Relaxed structures from a DFT study of the Si adatom on Si-terminated C54 TiSi2(111)

They can include metastable forms and reference structures, such as a clean host or a free molecule. Learned potentials proposed many of the starting structures, and made any amorphous part.

A slab (Si67Ti24), relaxed in r2SCAN with the first 36 atoms held:
91
Lattice="7.1574 9.4709 0 -7.1147 9.4709 0 0 0 24" pbc="T T F"
Si -1.113 3.899 6.5
Si -4.671 8.634 6.5
Si 0.087 8.634 6.5
Si 4.844 8.634 6.5
Si -3.471 13.37 6.5
Si 1.287 13.37 6.5
Si 0.02 6.131 6.779
Si -3.537 10.867 6.779
Si 1.22 10.867 6.779
Si 5.977 10.867 6.779
Si -2.337 15.602 6.779
Si 2.42 15.602 6.779
Si 1.199 3.313 7.708
Si -2.359 8.048 7.708
Si 2.399 8.048 7.708
Si -1.159 12.784 7.708
Si 3.599 12.784 7.708
Si 0.041 17.519 7.708
Ti -2.336 5.523 8.034
Ti 2.421 5.523 8.034
Ti -5.893 10.258 8.034
Ti -1.136 10.258 8.034
Ti 3.621 10.258 8.034
Ti 0.064 14.994 8.034
Ti -1.157 2.704 8.963
Ti -4.715 7.44 8.963
Ti 0.043 7.44 8.963
Ti 4.8 7.44 8.963
Ti -3.515 12.175 8.963
Ti 1.243 12.175 8.963
Si 0.065 4.914 9.289
Si -3.492 9.65 9.289
Si 1.265 9.65 9.289
Si 6.023 9.65 9.289
Si -2.292 14.385 9.289
Si 2.465 14.385 9.289
Si 1.25 2.153 10.197
Si -2.306 6.87 10.19
Si 2.453 6.863 10.211
Si -1.113 11.602 10.195
Si 3.637 11.599 10.186
Si 0.083 16.354 10.192
Si -2.372 4.38 10.439
Si 2.391 4.362 10.492
Si -5.922 9.101 10.465
Si -1.162 9.108 10.486
Si 3.594 9.107 10.494
Si 0.021 13.849 10.468
Si -3.558 10.996 11.434
Si 1.18 10.982 11.427
Si 6.014 10.981 11.424
Si -2.343 15.75 11.427
Si 2.365 15.74 11.405
Si 0.028 6.203 11.489
Ti 2.414 13.196 11.739
Ti 0.037 3.71 11.829
Ti 1.234 8.442 11.805
Ti -3.517 8.452 11.761
Ti 6.011 8.486 11.829
Ti -2.328 13.206 11.753
Ti -2.457 5.659 12.634
Ti -5.895 10.379 12.639
Ti 2.448 5.708 12.711
Ti -1.186 10.4 12.715
Ti 3.551 10.426 12.721
Si 4.749 12.602 12.712
Ti 0.047 15.172 12.666
Si -1.146 7.803 12.869
Si -5.847 7.885 12.9
Si 3.654 7.897 12.912
Si 0.073 12.626 12.883
Si -4.663 12.656 12.953
Si -2.14 14.482 13.929
Si 2.386 14.49 13.931
Si -3.525 9.713 13.967
Si 1.202 9.726 14.03
Si 6.032 9.906 14.004
Si 0.342 2.546 14.265
Si -3.588 7.327 14.341
Si 0.942 7.365 14.305
Si -2.401 12.127 14.29
Si 2.27 12.104 14.311
Si -1.064 16.912 14.38
Si -1.263 4.209 14.525
Si 3.773 6.731 15.024
Si -1.364 6.57 15.077
Si -0.028 11.476 15.051
Si 4.598 11.56 15.056
Si 1.229 16.197 15.057
Si -4.61 11.411 15.18
Si 1.858 5.42 15.386

A slab (Si67Ti24), relaxed in r2SCAN with the first 36 atoms held:
91
Lattice="7.1574 9.4709 0 -7.1147 9.4709 0 0 0 24" pbc="T T F"
Si -1.113 3.899 6.5
Si -4.671 8.634 6.5
Si 0.087 8.634 6.5
Si 4.844 8.634 6.5
Si -3.471 13.37 6.5
Si 1.287 13.37 6.5
Si 0.02 6.131 6.779
Si -3.537 10.867 6.779
Si 1.22 10.867 6.779
Si 5.977 10.867 6.779
Si -2.337 15.602 6.779
Si 2.42 15.602 6.779
Si 1.199 3.313 7.708
Si -2.359 8.048 7.708
Si 2.399 8.048 7.708
Si -1.159 12.784 7.708
Si 3.599 12.784 7.708
Si 0.041 17.519 7.708
Ti -2.336 5.523 8.034
Ti 2.421 5.523 8.034
Ti -5.893 10.258 8.034
Ti -1.136 10.258 8.034
Ti 3.621 10.258 8.034
Ti 0.064 14.994 8.034
Ti -1.157 2.704 8.963
Ti -4.715 7.44 8.963
Ti 0.043 7.44 8.963
Ti 4.8 7.44 8.963
Ti -3.515 12.175 8.963
Ti 1.243 12.175 8.963
Si 0.065 4.914 9.289
Si -3.492 9.65 9.289
Si 1.265 9.65 9.289
Si 6.023 9.65 9.289
Si -2.292 14.385 9.289
Si 2.465 14.385 9.289
Si 1.237 2.159 10.183
Si -2.313 6.876 10.185
Si 2.436 6.88 10.208
Si -1.095 11.597 10.181
Si 3.641 11.599 10.184
Si 0.079 16.362 10.185
Si -2.371 4.375 10.437
Si 2.385 4.384 10.487
Si -5.928 9.125 10.489
Si -1.162 9.107 10.479
Si 3.59 9.11 10.495
Si 0.022 13.851 10.459
Si -3.479 10.939 11.382
Si 1.194 10.979 11.427
Si -2.364 15.715 11.444
Si 2.347 15.733 11.394
Si -1.104 1.49 11.484
Si 0.016 6.202 11.497
Ti -2.316 13.18 11.726
Ti 2.422 13.191 11.737
Ti 0.049 3.728 11.808
Ti -3.543 8.448 11.75
Ti 1.214 8.436 11.817
Ti 5.968 8.451 11.804
Ti -2.488 5.664 12.624
Ti -5.89 10.403 12.714
Ti -1.155 10.398 12.709
Ti 3.559 10.413 12.735
Si 4.778 12.589 12.69
Ti 0.047 15.168 12.659
Ti 2.414 5.672 12.793
Si -1.196 7.803 12.838
Si -4.606 12.569 12.76
Si -5.875 7.894 12.871
Si 3.621 7.879 12.89
Si 0.09 12.636 12.88
Si -2.058 14.405 13.927
Si 2.376 14.482 13.923
Si -3.443 9.707 13.956
Si 1.207 9.764 14.031
Si 6.145 9.915 13.989
Si -3.64 7.35 14.333
Si -2.42 12.074 14.305
Si 0.798 7.453 14.357
Si 2.336 12.104 14.354
Si -1.044 16.943 14.364
Si 1.135 4 14.483
Si -1.224 4.182 14.48
Si 3.868 6.645 14.945
Si -1.466 6.529 15.012
Si -4.673 11.465 15.006
Si -0.028 11.511 15.034
Si 4.702 11.554 15.002
Si 1.218 16.197 15.041
Si 1.831 5.91 15.772

A slab (Si67Ti24), relaxed in r2SCAN with the first 36 atoms held:
91
Lattice="7.1574 9.4709 0 -7.1147 9.4709 0 0 0 24" pbc="T T F"
Si -1.113 3.899 6.5
Si -4.671 8.634 6.5
Si 0.087 8.634 6.5
Si 4.844 8.634 6.5
Si -3.471 13.37 6.5
Si 1.287 13.37 6.5
Si 0.02 6.131 6.779
Si -3.537 10.867 6.779
Si 1.22 10.867 6.779
Si 5.977 10.867 6.779
Si -2.337 15.602 6.779
Si 2.42 15.602 6.779
Si 1.199 3.313 7.708
Si -2.359 8.048 7.708
Si 2.399 8.048 7.708
Si -1.159 12.784 7.708
Si 3.599 12.784 7.708
Si 0.041 17.519 7.708
Ti -2.336 5.523 8.034
Ti 2.421 5.523 8.034
Ti -5.893 10.258 8.034
Ti -1.136 10.258 8.034
Ti 3.621 10.258 8.034
Ti 0.064 14.994 8.034
Ti -1.157 2.704 8.963
Ti -4.715 7.44 8.963
Ti 0.043 7.44 8.963
Ti 4.8 7.44 8.963
Ti -3.515 12.175 8.963
Ti 1.243 12.175 8.963
Si 0.065 4.914 9.289
Si -3.492 9.65 9.289
Si 1.265 9.65 9.289
Si 6.023 9.65 9.289
Si -2.292 14.385 9.289
Si 2.465 14.385 9.289
Si 1.25 2.153 10.197
Si -2.306 6.87 10.19
Si 2.453 6.863 10.211
Si -1.113 11.603 10.195
Si 3.637 11.599 10.186
Si 0.083 16.354 10.193
Si -2.372 4.38 10.438
Si 2.391 4.362 10.492
Si -5.922 9.101 10.465
Si -1.162 9.108 10.486
Si 3.593 9.107 10.494
Si 0.021 13.849 10.468
Si -3.558 10.996 11.434
Si 1.18 10.982 11.427
Si 6.014 10.981 11.424
Si -2.343 15.75 11.427
Si 2.365 15.74 11.405
Si 0.028 6.203 11.489
Ti 2.414 13.196 11.74
Ti 0.038 3.71 11.829
Ti 1.234 8.442 11.805
Ti -3.517 8.452 11.761
Ti 6.011 8.486 11.829
Ti -2.328 13.206 11.753
Ti -2.457 5.659 12.634
Ti -5.895 10.379 12.638
Ti 2.448 5.708 12.711
Ti -1.186 10.401 12.715
Ti 3.551 10.426 12.721
Si 4.749 12.602 12.713
Ti 0.047 15.171 12.667
Si -1.146 7.803 12.869
Si -5.847 7.885 12.9
Si 3.654 7.897 12.913
Si 0.073 12.627 12.883
Si -4.663 12.656 12.953
Si -2.14 14.482 13.93
Si 2.387 14.49 13.931
Si -3.524 9.713 13.967
Si 1.202 9.726 14.03
Si 6.032 9.906 14.005
Si 0.343 2.545 14.266
Si -3.587 7.328 14.341
Si 0.942 7.364 14.305
Si -2.401 12.128 14.29
Si 2.27 12.104 14.311
Si -1.063 16.913 14.38
Si -1.263 4.208 14.524
Si 3.772 6.731 15.025
Si -1.365 6.569 15.076
Si -0.028 11.476 15.051
Si 4.597 11.561 15.056
Si 1.229 16.198 15.057
Si -4.609 11.412 15.18
Si 1.857 5.417 15.384

A slab (Si67Ti24), relaxed in r2SCAN with the first 36 atoms held:
91
Lattice="7.1574 9.4709 0 -7.1147 9.4709 0 0 0 24" pbc="T T F"
Si -1.113 3.899 6.5
Si -4.671 8.634 6.5
Si 0.087 8.634 6.5
Si 4.844 8.634 6.5
Si -3.471 13.37 6.5
Si 1.287 13.37 6.5
Si 0.02 6.131 6.779
Si -3.537 10.867 6.779
Si 1.22 10.867 6.779
Si 5.977 10.867 6.779
Si -2.337 15.602 6.779
Si 2.42 15.602 6.779
Si 1.199 3.313 7.708
Si -2.359 8.048 7.708
Si 2.399 8.048 7.708
Si -1.159 12.784 7.708
Si 3.599 12.784 7.708
Si 0.041 17.519 7.708
Ti -2.336 5.523 8.034
Ti 2.421 5.523 8.034
Ti -5.893 10.258 8.034
Ti -1.136 10.258 8.034
Ti 3.621 10.258 8.034
Ti 0.064 14.994 8.034
Ti -1.157 2.704 8.963
Ti -4.715 7.44 8.963
Ti 0.043 7.44 8.963
Ti 4.8 7.44 8.963
Ti -3.515 12.175 8.963
Ti 1.243 12.175 8.963
Si 0.065 4.914 9.289
Si -3.492 9.65 9.289
Si 1.265 9.65 9.289
Si 6.023 9.65 9.289
Si -2.292 14.385 9.289
Si 2.465 14.385 9.289
Si 1.252 2.135 10.19
Si -2.307 6.888 10.197
Si 2.444 6.867 10.195
Si -1.104 11.598 10.211
Si 3.64 11.618 10.193
Si 0.08 16.335 10.186
Si -5.93 9.116 10.438
Si -2.365 4.366 10.465
Si 2.396 4.372 10.486
Si -1.166 9.097 10.492
Si 3.578 9.114 10.468
Si 0.036 13.842 10.494
Si -0.001 6.26 11.433
Si 1.214 11.014 11.428
Si 5.922 11.005 11.405
Si -2.378 15.717 11.428
Si 2.457 15.716 11.424
Si -3.529 10.939 11.488
Ti 5.972 8.46 11.739
Ti 0.041 3.716 11.761
Ti -3.52 8.445 11.828
Ti 1.229 8.47 11.753
Ti -2.324 13.177 11.805
Ti 2.453 13.222 11.829
Ti -2.337 5.643 12.638
Ti -6.014 10.395 12.633
Ti 2.372 5.665 12.715
Ti -1.11 10.444 12.711
Ti 3.604 10.436 12.667
Ti -0.006 15.161 12.721
Si 1.191 17.338 12.712
Si -2.29 3.149 12.9
Si 3.63 7.891 12.884
Si -4.703 12.538 12.868
Si 0.097 12.632 12.913
Si -1.105 7.92 12.953
Si 1.417 9.747 13.93
Si 5.944 9.755 13.93
Si 0.034 4.977 13.967
Si -2.356 14.462 14.03
Si 2.476 14.641 14.004
Si -0.03 2.592 14.342
Si -3.214 7.281 14.265
Si 1.156 7.393 14.29
Si -2.615 12.101 14.305
Si -1.287 16.839 14.311
Si 2.494 12.177 14.38
Si -4.821 8.943 14.524
Si 0.215 11.466 15.025
Si 3.529 6.741 15.052
Si -4.923 11.303 15.074
Si 4.787 11.462 15.058
Si 1.04 16.296 15.055
Si -1.052 6.676 15.18
Si -1.7 10.153 15.384

A slab (Si67Ti24), relaxed in r2SCAN with the first 36 atoms held:
91
Lattice="7.1574 9.4709 0 -7.1147 9.4709 0 0 0 24" pbc="T T F"
Si -1.113 3.899 6.5
Si -4.671 8.634 6.5
Si 0.087 8.634 6.5
Si 4.844 8.634 6.5
Si -3.471 13.37 6.5
Si 1.287 13.37 6.5
Si 0.02 6.131 6.779
Si -3.537 10.867 6.779
Si 1.22 10.867 6.779
Si 5.977 10.867 6.779
Si -2.337 15.602 6.779
Si 2.42 15.602 6.779
Si 1.199 3.313 7.708
Si -2.359 8.048 7.708
Si 2.399 8.048 7.708
Si -1.159 12.784 7.708
Si 3.599 12.784 7.708
Si 0.041 17.519 7.708
Ti -2.336 5.523 8.034
Ti 2.421 5.523 8.034
Ti -5.893 10.258 8.034
Ti -1.136 10.258 8.034
Ti 3.621 10.258 8.034
Ti 0.064 14.994 8.034
Ti -1.157 2.704 8.963
Ti -4.715 7.44 8.963
Ti 0.043 7.44 8.963
Ti 4.8 7.44 8.963
Ti -3.515 12.175 8.963
Ti 1.243 12.175 8.963
Si 0.065 4.914 9.289
Si -3.492 9.65 9.289
Si 1.265 9.65 9.289
Si 6.023 9.65 9.289
Si -2.292 14.385 9.289
Si 2.465 14.385 9.289
Si 1.244 2.132 10.195
Si -2.304 6.863 10.211
Si 2.44 6.883 10.193
Si -1.12 11.599 10.186
Si 3.65 11.623 10.197
Si 0.094 16.341 10.19
Si 0.028 13.851 10.438
Si -2.366 4.362 10.492
Si 2.378 4.378 10.468
Si -5.919 9.108 10.486
Si -1.164 9.107 10.494
Si 3.593 9.101 10.465
Si 0.014 6.279 11.427
Si 4.723 6.269 11.404
Si -3.577 10.981 11.427
Si 1.257 10.981 11.424
Si 5.956 10.996 11.434
Si 2.429 15.674 11.488
Ti -2.343 13.196 11.739
Ti 0.029 3.735 11.754
Ti -3.524 8.442 11.804
Ti 1.253 8.486 11.829
Ti 5.998 8.452 11.761
Ti 2.437 13.181 11.829
Ti 3.62 10.379 12.638
Ti -0.057 15.13 12.634
Ti -2.31 5.708 12.711
Ti 2.404 5.7 12.666
Ti -5.943 10.4 12.715
Ti -1.206 10.426 12.721
Si -0.009 12.602 12.713
Si -1.104 7.898 12.913
Si 3.667 7.884 12.9
Si -4.684 12.626 12.883
Si 1.254 17.274 12.868
Si -2.306 3.186 12.954
Si 0.216 5.013 13.93
Si -2.37 14.49 13.931
Si -3.555 9.725 14.031
Si 5.99 9.713 13.967
Si 1.273 9.906 14.004
Si -0.043 2.657 14.291
Si -3.816 7.364 14.305
Si 2.742 12.016 14.266
Si -2.488 12.104 14.311
Si -1.187 16.799 14.342
Si 1.294 7.441 14.379
Si 1.137 13.679 14.525
Si -0.985 6.732 15.026
Si 3.587 6.726 15.057
Si -4.785 11.476 15.05
Si -0.16 11.561 15.058
Si 1.035 16.039 15.075
Si 4.905 11.412 15.181
Si -2.899 5.416 15.383

A slab (Si67Ti24), relaxed in r2SCAN with the first 36 atoms held:
91
Lattice="7.1574 9.4709 0 -7.1147 9.4709 0 0 0 24" pbc="T T F"
Si -1.113 3.899 6.5
Si -4.671 8.634 6.5
Si 0.087 8.634 6.5
Si 4.844 8.634 6.5
Si -3.471 13.37 6.5
Si 1.287 13.37 6.5
Si 0.02 6.131 6.779
Si -3.537 10.867 6.779
Si 1.22 10.867 6.779
Si 5.977 10.867 6.779
Si -2.337 15.602 6.779
Si 2.42 15.602 6.779
Si 1.199 3.313 7.708
Si -2.359 8.048 7.708
Si 2.399 8.048 7.708
Si -1.159 12.784 7.708
Si 3.599 12.784 7.708
Si 0.041 17.519 7.708
Ti -2.336 5.523 8.034
Ti 2.421 5.523 8.034
Ti -5.893 10.258 8.034
Ti -1.136 10.258 8.034
Ti 3.621 10.258 8.034
Ti 0.064 14.994 8.034
Ti -1.157 2.704 8.963
Ti -4.715 7.44 8.963
Ti 0.043 7.44 8.963
Ti 4.8 7.44 8.963
Ti -3.515 12.175 8.963
Ti 1.243 12.175 8.963
Si 0.065 4.914 9.289
Si -3.492 9.65 9.289
Si 1.265 9.65 9.289
Si 6.023 9.65 9.289
Si -2.292 14.385 9.289
Si 2.465 14.385 9.289
Si 1.244 2.133 10.18
Si -2.313 6.874 10.206
Si 2.447 6.869 10.188
Si -1.114 11.604 10.186
Si 3.64 11.617 10.191
Si 0.088 16.341 10.19
Si -2.37 4.383 10.504
Si 2.385 4.368 10.468
Si -5.919 9.116 10.471
Si -1.163 9.106 10.485
Si 3.588 9.107 10.48
Si 0.029 13.835 10.473
Si -3.571 10.995 11.423
Si 1.195 10.985 11.426
Si 5.946 10.991 11.421
Si -2.37 15.733 11.413
Si -0.003 6.25 11.45
Si 2.409 15.701 11.454
Ti 0.034 3.711 11.744
Ti 1.243 8.448 11.782
Ti -3.517 8.452 11.8
Ti 5.998 8.462 11.756
Ti -2.314 13.19 11.761
Ti 2.446 13.187 11.797
Ti 2.418 5.688 12.659
Ti -5.948 10.426 12.691
Ti -1.197 10.418 12.7
Ti 3.563 10.415 12.688
Ti -0.011 15.135 12.668
Ti -2.397 5.706 12.797
Si 1.258 17.314 12.827
Si -2.307 3.136 12.896
Si -1.117 7.89 12.904
Si 3.662 7.892 12.888
Si -4.673 12.636 12.89
Si 0.093 12.603 12.89
Si 0.222 4.956 13.92
Si 5.936 9.756 13.945
Si -2.342 14.498 13.941
Si 1.177 9.756 13.955
Si -3.555 9.878 13.952
Si 2.48 14.403 14.085
Si -0.087 2.615 14.299
Si 2.322 12.029 14.331
Si -2.402 12.116 14.342
Si -1.208 16.832 14.303
Si 1.318 7.367 14.351
Si -3.878 7.592 14.354
Si -0.958 6.657 14.99
Si -4.813 11.539 15.048
Si 1.057 16.138 14.989
Si 3.599 6.724 15.065
Si 4.735 11.442 15.068
Si -0.034 11.464 15.058
Si -3.046 5.876 15.731
